Relaxed point defects in TiC2O6 (P21/c)

Each is one defect in a periodic cell, named by the atoms that it adds and removes. Nearby atoms may have rearranged, and its site needn't be the most stable one. Unless it was free, the lattice is the bulk crystal's, which may come from another functional.

O in place of one C atom (C15O49Ti8, charge +2), loosely relaxed in r2SCAN:
72
Lattice="-7.5728 0 5.9947 1.8407 8.0432 5.4116 -1.8407 8.0432 -5.4116" pbc="T T T"
O -1.392 9.319 -4.086
O -2.116 5.419 -1.647
C -0.857 5.539 -1.588
O -1.14 9.589 -1.073
O -5.192 6.76 -0.952
O -3.104 8.398 -1.047
O -2.46 9.558 -1.03
O -3.141 10.679 -0.92
O -5.845 9.381 -0.581
Ti -4.917 8.005 0.44
O -1.54 7.605 0.958
O 0.342 9.462 1.135
O -1.518 15.547 1.095
C -2.321 6.621 1.165
O -3.577 6.705 1.16
C -2.325 14.559 1.265
O -1.777 5.446 1.39
O -8.346 6.61 1.505
O -6.289 7.471 1.519
O -4.198 9.349 1.528
O -1.842 13.397 1.52
C -7.108 6.439 1.611
O 0.076 11.57 1.734
O -6.578 5.302 1.82
C -3.794 2.488 1.891
O 0.05 3.361 1.944
C -3.775 10.523 1.878
O -2.526 10.719 1.93
O -2.529 2.689 1.977
O -4.634 3.44 2.065
O -4.633 11.436 2.134
C -8.514 10.481 2.209
O -7.269 10.708 2.211
Ti -1.467 4.192 2.686
Ti -1.42 12.103 2.846
Ti -6.134 3.973 3.149
Ti -6.124 12.045 3.174
O -2.91 4.639 3.823
O -0.314 5.29 3.811
C 0.949 5.51 3.859
O -2.894 12.701 3.915
O -5.012 5.351 4.07
C -3.765 5.575 4.1
O 1.356 6.697 4.118
O -0.975 10.773 4.147
O -5.008 13.402 4.092
C -3.759 13.615 4.144
O -7.63 4.559 4.21
O -7.619 12.615 4.246
O -5.732 2.643 4.427
O -3.324 6.74 4.398
C -0.536 9.599 4.415
O 0.72 9.398 4.479
O -5.753 10.735 4.503
O -1.375 8.639 4.598
C -5.274 1.483 4.727
O -7.922 6.699 4.693
C -5.248 9.58 4.738
O -4 9.414 4.803
O -6.076 0.508 4.924
O -6.074 8.588 4.89
Ti 1.796 8.034 5.407
Ti -2.816 8.054 5.694
Ti -7.409 7.916 6.028
O -1.745 6.667 6.607
O -4.328 7.5 6.819
C -5.1 6.521 7.038
O -6.394 6.704 7.039
O -2.375 9.354 7.023
O -4.675 5.344 7.262
C -6.711 10.591 7.499
O -5.451 10.679 7.604

O in place of one C atom (C15O49Ti8, charge -2), loosely relaxed in r2SCAN:
72
Lattice="-7.5728 0 5.9947 1.8407 8.0432 5.4116 -1.8407 8.0432 -5.4116" pbc="T T T"
O -2.14 5.44 -1.726
C -0.874 5.553 -1.594
O -5.122 6.815 -1.225
O -0.902 9.315 -1.184
O -3.017 8.364 -0.855
O -3.13 11.316 -0.775
O -5.775 9.427 -0.58
O -1.956 9.194 -0.282
Ti -0.162 8.066 0.065
Ti -4.533 7.971 0.212
O -1.492 15.435 0.897
O -3.59 6.569 1.148
C -2.347 14.504 1.103
O -1.976 5.041 1.244
C -2.317 6.238 1.188
O -1.446 7.201 1.219
O -6.154 7.363 1.258
C -7 6.437 1.449
O -8.264 6.639 1.384
O 0.288 9.37 1.413
O -4.136 9.293 1.525
O -1.918 13.348 1.48
O -6.608 5.233 1.726
O 0.058 11.545 1.739
O -8.931 9.268 1.868
C -3.775 10.468 1.9
C -3.84 2.4 2.025
O 0.026 3.245 2.051
O -4.681 3.387 2.08
O -2.539 10.689 2.076
O -4.663 11.366 2.125
O -7.28 10.671 2.249
O -2.62 2.522 2.265
C -8.543 10.437 2.274
Ti -1.431 12.111 2.843
Ti -6.148 4.018 3.128
Ti -1.461 3.961 3.145
Ti -6.17 12.048 3.13
O -0.267 5.581 3.569
O -3.058 4.945 3.719
C 0.976 5.689 3.674
O -2.92 12.686 3.924
O -5.185 5.53 3.968
C -3.93 5.797 3.982
O -5.001 13.479 3.977
C -3.747 13.665 4.023
O -7.669 4.547 4.203
O -0.935 10.866 4.209
O -7.632 12.719 4.157
O -3.567 7.005 4.299
O -5.637 2.76 4.487
O 0.711 9.44 4.512
C -0.538 9.667 4.468
O -5.83 10.808 4.547
C -5.177 1.574 4.74
O -7.955 6.683 4.72
O -1.413 8.753 4.659
C -5.306 9.656 4.849
O -6.033 0.617 4.866
O -4.023 9.592 4.9
O -6.031 8.647 5.082
Ti -2.939 8.119 5.685
O -1.755 6.637 6.381
O -4.308 7.454 6.846
O -6.409 6.701 6.913
C -5.17 6.5 6.964
O -2.474 9.283 7.116
O -4.714 5.299 7.169
C -6.745 10.521 7.618
O -5.482 10.625 7.702
O -6.057 6.841 9.901
Ti -5.675 8.046 11.335

O in place of one C atom (C15O49Ti8, charge -4), loosely relaxed in r2SCAN:
72
Lattice="-7.5728 0 5.9947 1.8407 8.0432 5.4116 -1.8407 8.0432 -5.4116" pbc="T T T"
O -1.475 9.195 -4.017
O -2.138 5.447 -1.684
C -0.876 5.663 -1.659
O -3.747 8.021 -1.526
O -0.64 9.584 -0.918
O -2.812 11.504 -0.872
O -5.692 6.701 -0.839
O -3.192 8.979 -0.612
O -5.846 9.592 -0.503
Ti -0.08 8.266 -0.115
Ti -4.558 8.048 0.141
O -1.449 15.285 0.832
O -3.565 6.599 0.995
O -1.507 7.46 0.985
C -2.273 6.431 1.092
C -2.321 14.413 1.184
O -1.821 5.274 1.304
O -8.222 6.652 1.436
O -6.175 7.565 1.545
C -6.94 6.58 1.577
O -1.911 13.256 1.553
O -0.008 3.287 1.831
O -6.482 5.364 1.751
O -4.194 9.253 1.771
O -4.609 11.428 1.923
C -3.78 10.423 1.963
O 0.015 11.41 1.951
C -3.794 2.443 2.095
O -7.349 10.603 2.075
O -4.639 3.422 2.151
C -8.612 10.398 2.183
O -2.547 10.646 2.239
O -2.568 2.592 2.265
Ti -6.159 11.915 2.952
Ti -1.46 12.067 3.002
Ti -6.146 4.106 3.119
Ti -1.349 4.075 3.057
O -0.188 5.735 3.472
C 1.063 5.704 3.565
O -2.99 4.935 3.759
O -7.667 12.672 3.932
O -5.106 5.552 4.026
O -2.908 12.784 4.027
O -5.117 13.093 4.04
C -3.849 5.788 4.061
O -7.643 4.659 4.16
O -5.739 10.547 4.217
C -3.937 13.556 4.202
O -3.457 6.97 4.446
O -0.965 10.862 4.427
O -5.764 2.842 4.529
O -7.985 6.818 4.52
O 0.719 9.435 4.564
C -0.533 9.653 4.603
C -5.17 9.523 4.746
C -5.242 1.695 4.82
O -1.374 8.714 4.805
O -6.061 0.706 4.991
O -5.812 8.481 5.049
O -3.899 9.592 4.979
Ti -2.921 8.102 5.854
Ti -7.498 16.031 5.951
O -1.723 6.628 6.586
O -6.339 6.572 6.87
O -4.572 5.227 7.028
C -5.119 6.413 6.954
O -4.268 7.418 6.988
O -2.437 9.308 7.247
O -7.051 9.28 7.525
O -5.445 10.789 7.633
C -6.693 10.481 7.704
O -5.863 6.784 9.884

O in place of one C atom (C15O49Ti8, charge +1, atomic moments summing to 0.9 μB), loosely relaxed in r2SCAN:
72
Lattice="-7.5728 0 5.9947 1.8407 8.0432 5.4116 -1.8407 8.0432 -5.4116" pbc="T T T"
O -2.122 5.399 -1.586
C -0.865 5.569 -1.568
O -2.467 9.512 -1.255
O -5.131 6.742 -1.011
O -3.123 8.342 -1.027
O -1.105 9.564 -1.004
O -3.152 10.693 -0.981
O -5.851 9.38 -0.67
Ti -4.821 8.043 0.336
O -1.512 7.519 1.038
O -1.494 15.549 1.068
O -3.582 6.7 1.182
O 0.36 9.439 1.228
C -2.331 6.56 1.266
C -2.311 14.583 1.291
O -6.233 7.497 1.395
O -8.299 6.658 1.486
O -4.199 9.39 1.47
O -1.844 5.402 1.599
C -7.052 6.492 1.566
O -1.842 13.424 1.589
O -6.545 5.351 1.83
C -3.779 10.559 1.837
O 0.072 11.561 1.782
C -3.815 2.505 1.871
O -2.553 2.677 1.945
O -8.948 9.33 1.857
O -2.534 10.742 1.949
O 0.044 3.335 1.992
O -4.639 3.469 2.069
O -4.636 11.484 2.063
C -8.514 10.48 2.212
O -7.269 10.714 2.207
Ti -1.469 4.069 2.842
Ti -1.418 12.092 2.879
Ti -6.135 4.01 3.14
Ti -6.119 12.066 3.143
O -0.294 5.271 3.88
C 0.962 5.497 3.874
O -2.927 4.537 3.982
O -2.917 12.644 3.957
O -5.002 5.356 4.096
O 1.383 6.691 4.097
O -4.999 13.432 4.057
C -3.743 13.606 4.13
O -7.619 4.604 4.218
C -3.746 5.522 4.162
O -0.995 10.754 4.175
O -7.602 12.607 4.245
O -5.741 2.667 4.427
O -3.269 6.687 4.41
C -0.545 9.577 4.416
O 0.714 9.385 4.453
O -5.7 10.756 4.458
O -1.375 8.612 4.603
C -5.278 1.496 4.68
O -7.96 6.743 4.679
O -4.013 9.364 4.747
C -5.26 9.578 4.713
O -6.082 0.519 4.866
O -6.12 8.636 4.911
Ti 1.817 8.032 5.372
Ti -2.843 8.048 5.692
Ti -7.51 7.994 6.036
O -1.729 6.707 6.649
O -4.356 7.497 6.777
C -5.16 6.533 6.994
O -6.434 6.711 6.972
O -2.433 9.385 6.992
O -4.728 5.355 7.252
C -6.707 10.584 7.546
O -5.445 10.71 7.613

O in place of one C atom (C15O49Ti8, charge -1, atomic moments summing to 0.9 μB), loosely relaxed in r2SCAN:
72
Lattice="-7.5728 0 5.9947 1.8407 8.0432 5.4116 -1.8407 8.0432 -5.4116" pbc="T T T"
O -2.106 5.463 -1.763
C -0.841 5.529 -1.619
O -5.188 6.83 -1.172
O -3.189 8.425 -1.001
O -1.081 9.213 -1
O -3.049 11.394 -0.772
O -5.787 9.447 -0.545
O -2.296 9.243 -0.391
Ti -4.717 7.969 0.297
O -1.505 15.424 0.891
O -3.551 6.628 1.047
C -2.292 6.317 1.121
O -1.433 7.315 1.061
C -2.346 14.476 1.092
O -1.902 5.151 1.273
O -6.195 7.34 1.316
O -8.305 6.617 1.393
O 0.363 9.29 1.419
C -7.061 6.391 1.465
O -1.903 13.323 1.457
O -4.161 9.269 1.553
O -6.642 5.201 1.702
O 0.052 11.454 1.773
O -8.936 9.259 1.911
C -3.771 10.442 1.936
C -3.806 2.402 2.02
O 0.035 3.254 2.064
O -4.673 3.367 2.082
O -2.533 10.642 2.1
O -4.646 11.347 2.167
O -2.592 2.558 2.267
C -8.54 10.434 2.295
O -7.273 10.66 2.264
Ti -1.42 12.102 2.836
Ti -6.136 3.997 3.121
Ti -1.441 4.01 3.142
Ti -6.163 12.042 3.133
O -0.26 5.646 3.547
C 0.985 5.747 3.644
O -3.062 4.952 3.715
O -5.193 5.541 3.922
O -2.9 12.728 3.898
C -3.937 5.805 3.971
O -5.01 13.444 4.008
C -3.763 13.666 4.04
O -7.63 12.777 4.079
O -7.669 4.501 4.183
O -3.582 7.011 4.307
O -0.957 10.894 4.251
O -5.639 2.779 4.503
O 0.702 9.478 4.549
C -0.549 9.695 4.483
O -1.416 8.758 4.626
O -5.834 10.818 4.574
O -7.867 6.638 4.71
C -5.197 1.595 4.769
O -6.042 0.641 4.91
O -4.039 9.584 4.937
C -5.304 9.676 4.851
O -6.07 8.661 5.029
Ti -2.895 8.108 5.681
Ti -7.525 7.933 6.089
O -1.756 6.605 6.369
O -6.334 6.603 6.948
O -4.284 7.458 6.858
C -5.072 6.453 6.967
O -4.58 5.272 7.116
O -2.409 9.276 7.094
C -6.715 10.46 7.632
O -5.454 10.608 7.697
O -6.038 6.887 9.899
Ti -5.712 8.074 11.356

O in place of one C atom (C15O49Ti8, charge -3, atomic moments summing to 0.9 μB), loosely relaxed in r2SCAN:
72
Lattice="-7.5728 0 5.9947 1.8407 8.0432 5.4116 -1.8407 8.0432 -5.4116" pbc="T T T"
O -1.484 9.208 -4.031
O -2.142 5.46 -1.694
C -0.874 5.662 -1.669
O -3.707 8.111 -1.449
O -0.637 9.576 -0.966
O -2.915 11.337 -0.879
O -5.647 6.709 -0.813
O -3.129 8.924 -0.591
O -5.81 9.532 -0.505
Ti -4.663 8.016 0.285
O -1.52 7.506 0.947
O -1.441 15.294 0.857
O -3.562 6.642 0.967
C -2.251 6.467 1.089
C -2.319 14.413 1.184
O -1.819 5.323 1.34
O -8.215 6.662 1.426
O -1.913 13.247 1.533
C -6.949 6.561 1.572
O -6.168 7.561 1.55
O -6.472 5.368 1.748
O -4.226 9.251 1.776
O -0.008 3.294 1.864
O -4.614 11.428 1.906
O 0.014 11.413 1.933
C -3.789 10.434 1.96
C -3.819 2.453 2.065
O -4.646 3.447 2.109
O -7.352 10.605 2.08
O -2.586 2.593 2.222
C -8.615 10.406 2.191
O -2.558 10.624 2.233
Ti -6.172 11.925 2.95
Ti -1.447 12.064 2.982
Ti -1.381 4.033 3.088
Ti -6.134 4.099 3.133
O -0.201 5.653 3.577
C 1.055 5.667 3.619
O -2.999 4.915 3.785
O -5.108 5.558 4.025
O -7.652 12.656 3.969
O -2.902 12.792 4.014
O -5.108 13.153 3.99
C -3.85 5.784 4.071
O -7.644 4.656 4.154
O -5.713 10.58 4.224
C -3.923 13.565 4.189
O -3.448 6.967 4.44
O -0.961 10.861 4.402
O -5.686 2.83 4.51
O -7.984 6.819 4.507
O 0.721 9.432 4.542
C -0.534 9.653 4.593
C -5.145 9.545 4.735
C -5.213 1.668 4.809
O -1.369 8.72 4.821
O -6.047 0.701 4.979
O -5.791 8.498 5.021
O -3.876 9.602 4.968
Ti -7.615 8.279 5.843
Ti -2.929 8.1 5.854
Ti -7.521 16.05 5.942
O -1.717 6.638 6.598
O -6.359 6.591 6.866
O -4.61 5.225 7.034
C -5.141 6.417 6.95
O -4.278 7.412 6.974
O -2.47 9.316 7.258
O -7.042 9.294 7.485
C -6.685 10.489 7.692
O -5.436 10.795 7.652
O -5.895 6.77 9.908

Ti in place of one O atom (C16O47Ti9, charge +2), loosely relaxed in r2SCAN:
72
Lattice="-7.5728 0 5.9947 1.8407 8.0432 5.4116 -1.8407 8.0432 -5.4116" pbc="T T T"
Ti -1.8 8.081 -5.25
O -1.365 9.271 -3.818
O -2.186 5.451 -1.902
Ti -2.939 7.417 -1.73
C -0.949 5.746 -1.621
O -4.896 6.838 -1.517
O -2.875 10.559 -1.376
O -0.855 7.023 -1.306
C -2.424 9.379 -1.068
O -5.903 9.413 -0.732
O -1.366 9.364 -0.337
Ti -4.764 8.101 0.16
O -3.139 6.882 0.325
Ti 0.018 8.161 0.289
O -6.12 7.092 0.967
C -2.187 6.44 1.151
C -2.329 14.501 1.276
C -7.018 6.304 1.441
O -1.942 13.285 1.374
O -2.242 5.247 1.541
O -8.241 6.649 1.517
O -1.25 7.243 1.452
O -4.266 9.299 1.494
O 0.023 3.409 1.739
O 0.495 9.264 1.708
O 0.109 11.458 1.651
O -1.446 15.453 1.657
C -3.903 2.421 1.881
O -2.647 2.583 1.912
O -6.647 5.157 1.864
C -3.845 10.459 1.877
O -2.58 10.6 2.001
O -4.663 11.404 2.083
O -4.703 3.349 2.29
C -8.531 10.506 2.309
O -7.282 10.7 2.425
Ti -1.431 11.946 2.691
Ti -1.479 3.91 2.879
Ti -6.132 12.16 3.124
Ti -6.09 4.069 3.31
O -0.326 5.307 3.684
O -2.854 12.658 3.818
O -4.878 13.605 3.845
C -3.624 13.673 3.848
C 0.879 5.644 3.857
O -2.909 4.535 4.014
O -4.937 5.46 4.041
C -3.66 5.572 4.055
O -3.151 6.75 4.108
O -0.8 10.869 4.109
O -7.548 12.927 4.124
O -7.585 4.929 4.365
O 1.137 6.793 4.396
O -1.417 8.771 4.457
C -0.514 9.672 4.493
O -4.125 9.385 4.597
O -5.667 10.973 4.567
C -5.305 1.633 4.845
O -5.73 2.834 4.767
C -5.334 9.75 4.77
O 0.666 9.431 4.891
O -6.137 0.669 5.081
O -6.243 8.915 5.137
Ti -2.901 8.098 5.459
O -1.633 6.758 6.314
O -4.321 7.358 6.489
C -5.15 6.41 6.737
O -6.407 6.595 6.684
O -2.571 9.375 6.848
O -4.686 5.255 7.063
C -6.632 10.487 7.794
O -5.412 10.65 8.032

Ti in place of one O atom (C16O47Ti9, charge +4), loosely relaxed in r2SCAN:
72
Lattice="-7.5728 0 5.9947 1.8407 8.0432 5.4116 -1.8407 8.0432 -5.4116" pbc="T T T"
C -0.791 5.618 -1.663
O -2.042 5.504 -1.61
O -2.856 10.663 -1.302
O -1.183 9.183 -1.216
C -2.469 9.494 -1.069
O -5.351 6.796 -0.691
O -3.253 8.567 -0.689
O -5.836 9.467 -0.302
Ti 0.018 7.975 0.169
Ti -4.666 8.081 0.503
O -1.496 7.375 1
O -1.465 15.662 1.02
C -2.329 6.398 1.228
O -3.569 6.622 1.292
C -2.25 14.638 1.285
O -1.844 5.225 1.395
O -1.704 13.519 1.557
O 0.049 3.107 1.66
O -6.764 5.435 1.657
C -7.04 6.63 1.747
C -3.907 2.456 1.805
O -4.116 9.329 1.783
O 0.06 11.548 1.819
O -2.635 2.579 1.876
O -4.677 3.488 1.9
O -8.304 7.092 1.866
O -6.189 7.617 1.901
C -3.73 10.551 1.951
O -2.496 10.809 1.987
O -4.631 11.461 2.063
C -8.544 10.245 2.4
O -7.247 10.345 2.452
Ti -1.545 3.931 2.743
Ti -1.404 12.181 2.901
Ti -6.08 3.993 3.07
Ti -6.038 12.116 3.125
Ti -7.724 8.503 3.181
O -0.322 5.289 3.611
C 0.92 5.378 3.725
O -2.948 4.56 3.782
O -4.998 5.445 3.875
O -2.9 12.865 3.9
C -3.74 5.565 4.014
O -5.053 13.491 3.965
O -7.674 12.474 4.138
O -7.565 4.657 4.151
O -1.009 10.852 4.239
C -3.805 13.714 4.184
O -5.608 2.723 4.339
O -3.222 6.666 4.396
O 0.66 9.405 4.397
C -0.617 9.657 4.436
O -7.833 6.846 4.479
O -5.641 10.824 4.486
O -6.248 8.677 4.61
O -1.439 8.708 4.656
C -5.29 9.615 4.666
C -5.221 1.618 4.878
O -4.102 9.298 4.851
Ti 1.664 7.973 5.134
O -6.115 0.744 5.203
Ti -2.866 7.995 5.726
O -1.664 6.732 6.673
O -4.353 7.337 6.765
C -5.184 6.393 6.911
O -6.455 6.636 6.869
O -4.812 5.189 7.131
O -2.572 9.338 7.056
O -7.171 9.453 7.155
C -6.695 10.623 7.529
O -5.441 10.756 7.572
O -6.137 6.566 10.047

Ti in place of one O atom (C16O47Ti9, charge +3, atomic moments summing to 0.9 μB), loosely relaxed in r2SCAN:
72
Lattice="-7.5728 0 5.9947 1.8407 8.0432 5.4116 -1.8407 8.0432 -5.4116" pbc="T T T"
C -0.796 5.586 -1.681
O -2.049 5.467 -1.607
O -2.885 10.694 -1.296
O -1.217 9.224 -1.18
C -2.495 9.525 -1.053
O -5.346 6.785 -0.703
O -3.288 8.597 -0.683
O -5.844 9.468 -0.302
Ti 0.019 8.032 0.059
Ti -4.674 8.064 0.504
O -1.494 7.379 0.949
O -1.476 15.654 1.082
C -2.311 6.418 1.204
O 0.383 9.46 1.177
O -3.56 6.627 1.288
C -2.255 14.623 1.308
O -1.831 5.237 1.379
O -1.709 13.498 1.558
O 0.033 3.16 1.666
O -6.729 5.394 1.65
C -7.045 6.592 1.716
C -3.896 2.444 1.807
O -8.305 7.011 1.819
O -4.148 9.326 1.796
O 0.056 11.553 1.828
O -2.626 2.585 1.864
O -4.679 3.466 1.888
O -6.197 7.585 1.863
C -3.761 10.552 1.939
O -2.526 10.808 1.977
O -4.66 11.468 2.026
C -8.579 10.255 2.363
O -7.283 10.416 2.467
Ti -1.51 3.944 2.712
Ti -1.41 12.157 2.906
Ti -6.089 3.993 3.051
Ti -6.074 12.098 3.114
Ti -7.669 8.506 3.208
O -0.317 5.317 3.622
O -2.936 4.572 3.757
C 0.924 5.415 3.758
O -4.993 5.435 3.865
O -2.906 12.847 3.899
O -5.053 13.487 3.945
C -3.734 5.561 4
O -7.569 4.619 4.145
O -1.017 10.819 4.231
O -7.659 12.516 4.178
C -3.812 13.703 4.172
O -5.612 2.719 4.332
O -3.231 6.67 4.396
O -7.843 6.806 4.431
O 0.683 9.422 4.485
C -0.596 9.637 4.472
O -5.595 10.839 4.476
O -6.168 8.697 4.661
O -1.408 8.675 4.682
C -5.227 9.636 4.681
C -5.227 1.616 4.872
O -4.029 9.344 4.869
O -6.119 0.734 5.18
Ti 1.696 7.974 5.224
Ti -2.866 7.98 5.734
O -1.671 6.705 6.684
O -6.467 6.65 6.838
O -4.355 7.337 6.764
C -5.213 6.406 6.903
O -4.836 5.198 7.144
O -2.548 9.315 7.081
C -6.707 10.613 7.533
O -5.449 10.75 7.569
O -6.148 6.601 10.099

C in place of one O atom (C17O47Ti8, charge +2), loosely relaxed in r2SCAN:
72
Lattice="-7.5728 0 5.9947 1.8407 8.0432 5.4116 -1.8407 8.0432 -5.4116" pbc="T T T"
O -2.082 5.187 -1.363
C -0.813 5.36 -1.368
C -0.845 13.432 -1.423
O -1.173 9.209 -1.168
O -3.004 10.504 -1.242
O -5.114 6.547 -1.102
C -2.321 9.539 -0.753
O -5.776 9.247 -0.707
Ti -4.903 7.789 0.209
C -2.94 8.679 0.296
O -1.945 7.849 0.91
O 0.233 1.555 1.043
O -1.537 15.721 1.039
O 0.29 9.543 1.072
O -3.823 9.308 1.217
O -3.709 6.508 1.293
C -2.263 14.709 1.349
C -2.462 6.604 1.38
O -6.213 7.482 1.506
C -3.655 10.648 1.634
O -2.477 11.033 1.587
C -3.806 2.63 1.729
C -7.127 6.571 1.704
O -8.35 6.875 1.665
O 0.139 11.656 1.716
O -2.562 2.941 1.79
O 0.034 3.611 1.834
O -1.627 5.804 1.819
O -1.688 13.645 1.775
O -4.709 3.52 1.918
O -6.746 5.37 1.935
O -4.7 11.232 1.956
O -7.362 10.77 2.053
Ti -1.32 12.131 2.845
Ti -1.44 3.997 2.98
Ti -6.15 3.979 3.104
Ti -6.228 11.995 3.071
O -2.961 4.574 3.94
O -1.067 10.558 3.882
O -2.948 12.44 3.88
O -5.01 13.29 3.962
C -3.76 13.399 4.035
O -0.255 5.139 4.075
O -5.053 5.341 4.058
C -3.807 5.531 4.155
O 0.67 9.219 4.176
C -0.592 9.407 4.187
O -5.599 2.599 4.299
O -7.582 4.411 4.35
O -5.763 10.639 4.346
O -7.594 12.484 4.262
O -3.353 6.685 4.472
O -1.407 8.456 4.474
C -5.204 1.431 4.622
O -3.968 9.397 4.746
C -5.211 9.535 4.65
O -6.041 0.494 4.865
O -7.93 6.528 4.92
O -6.011 8.506 4.853
Ti 1.8 8.091 5.332
Ti -2.812 8.031 5.707
Ti -7.434 8.048 5.911
O -1.694 6.715 6.68
O -4.283 7.514 6.866
O -2.293 9.463 6.872
C -5.158 6.609 7.088
O -6.411 6.899 7.105
O -4.8 5.39 7.294
C -6.796 2.63 7.444
C -6.701 10.629 7.453
O -5.44 10.678 7.554
O -6.117 6.55 10.222

C in place of one O atom (C17O47Ti8, charge -2), loosely relaxed in r2SCAN:
72
Lattice="-7.5728 0 5.9947 1.8407 8.0432 5.4116 -1.8407 8.0432 -5.4116" pbc="T T T"
O -2.157 5.427 -1.748
C -0.905 5.609 -1.65
O -0.464 6.776 -1.327
O -2.864 10.778 -1.152
O -5.043 6.749 -1.095
C -2.384 9.62 -0.895
O -1.125 9.465 -0.768
O -3.188 8.626 -0.742
O -5.814 9.416 -0.655
Ti -0.006 8.04 0.038
Ti -4.726 8.05 0.273
Ti -9.368 8.063 0.693
O -1.548 15.312 0.964
O -1.492 7.447 1.107
O -3.584 6.679 1.214
C -2.406 14.431 1.205
O -8.257 6.466 1.336
C -2.33 6.479 1.261
O -6.217 7.386 1.261
C -7.01 6.376 1.438
O 0.452 9.288 1.409
O -1.879 5.299 1.475
O -2.029 13.232 1.534
O -4.355 9.347 1.638
O -6.462 5.245 1.738
O 0.045 11.427 1.812
C -3.794 2.449 1.915
O 0.063 3.432 1.887
C -3.842 10.492 1.945
O -2.545 2.619 1.983
O -2.568 10.585 2.022
O -4.623 3.423 2.082
C -8.901 9.212 2.057
O -4.599 11.492 2.165
C -8.489 10.468 2.269
O -7.213 10.827 2.251
Ti -1.36 4.037 2.855
Ti -1.475 12.027 2.866
Ti -6.105 4.016 3.152
Ti -6.189 12.073 3.195
C 0.959 5.656 3.744
O -0.312 5.412 3.757
O -2.936 4.63 3.948
O -2.894 12.622 4.015
O -7.635 4.66 4.147
O -5.024 5.411 4.052
C -3.755 5.582 4.108
O -4.958 13.463 4.102
C -3.709 13.615 4.137
O -1.023 10.796 4.239
O -7.636 12.681 4.238
O -3.326 6.781 4.343
O -5.676 2.74 4.475
C -0.538 9.624 4.5
O 0.698 9.466 4.58
O -5.738 10.796 4.585
C -5.247 1.533 4.706
O -1.391 8.661 4.66
O -6.062 0.587 4.845
O -4.016 9.432 4.803
C -5.274 9.62 4.785
O -6.099 8.643 4.957
Ti -2.866 8.042 5.696
O -1.829 6.615 6.573
O -4.394 7.54 6.769
O -6.436 6.648 6.869
C -5.168 6.534 6.973
O -2.435 9.325 7.065
O -4.658 5.402 7.271
C -6.681 10.478 7.644
O -5.428 10.669 7.695
O -6.172 6.817 9.837

C in place of one O atom (C17O47Ti8, charge -1, atomic moments summing to 0.6 μB), loosely relaxed in r2SCAN:
72
Lattice="-7.5728 0 5.9947 1.8407 8.0432 5.4116 -1.8407 8.0432 -5.4116" pbc="T T T"
O -2.153 5.426 -1.734
C -0.9 5.609 -1.643
O -2.851 10.783 -1.172
O -5.059 6.751 -1.072
C -2.379 9.623 -0.898
O -1.122 9.462 -0.782
O -3.194 8.639 -0.739
O -5.833 9.415 -0.634
Ti -0.001 8.037 0.033
Ti -4.716 8.056 0.282
Ti -9.396 8.013 0.595
O -1.525 15.329 0.942
O -1.489 7.436 1.093
O -3.587 6.684 1.214
C -2.387 14.436 1.2
O -8.265 6.518 1.348
C -2.334 6.481 1.265
O -6.219 7.416 1.295
O 0.456 9.286 1.402
O -1.894 5.298 1.502
C -7.011 6.41 1.463
O -1.989 13.246 1.517
O -4.343 9.349 1.643
O -6.49 5.271 1.765
O 0.046 11.424 1.818
C -3.801 2.449 1.92
O 0.068 3.473 1.853
C -3.833 10.494 1.947
O -2.547 2.616 1.987
C -8.928 9.273 1.986
O -2.565 10.602 2.024
O -4.625 3.421 2.101
O -4.605 11.49 2.161
C -8.491 10.531 2.254
O -7.213 10.789 2.291
Ti -1.395 4.034 2.865
Ti -1.458 12.034 2.87
Ti -6.12 4.012 3.156
Ti -6.152 12.084 3.198
O -0.31 5.406 3.748
C 0.958 5.625 3.741
O -2.926 4.615 3.952
O -2.897 12.632 3.994
O -5.015 5.393 4.064
C -3.752 5.571 4.119
O -4.966 13.46 4.109
C -3.713 13.618 4.14
O -7.634 4.654 4.165
O -1.013 10.792 4.243
O -7.636 12.665 4.234
O -3.314 6.762 4.36
O -5.713 2.721 4.487
C -0.55 9.611 4.49
O 0.695 9.435 4.56
O -5.721 10.803 4.581
C -5.26 1.528 4.716
O -8.028 6.781 4.652
O -1.395 8.651 4.65
O -4.011 9.427 4.806
C -5.269 9.621 4.784
O -6.069 0.561 4.852
O -6.099 8.651 4.952
Ti -2.875 8.047 5.7
O -1.8 6.627 6.588
O -4.388 7.514 6.772
O -6.436 6.634 6.862
C -5.172 6.515 6.969
O -2.438 9.326 7.061
O -4.668 5.378 7.274
C -6.681 10.475 7.639
O -5.428 10.672 7.688
O -6.164 6.797 9.844
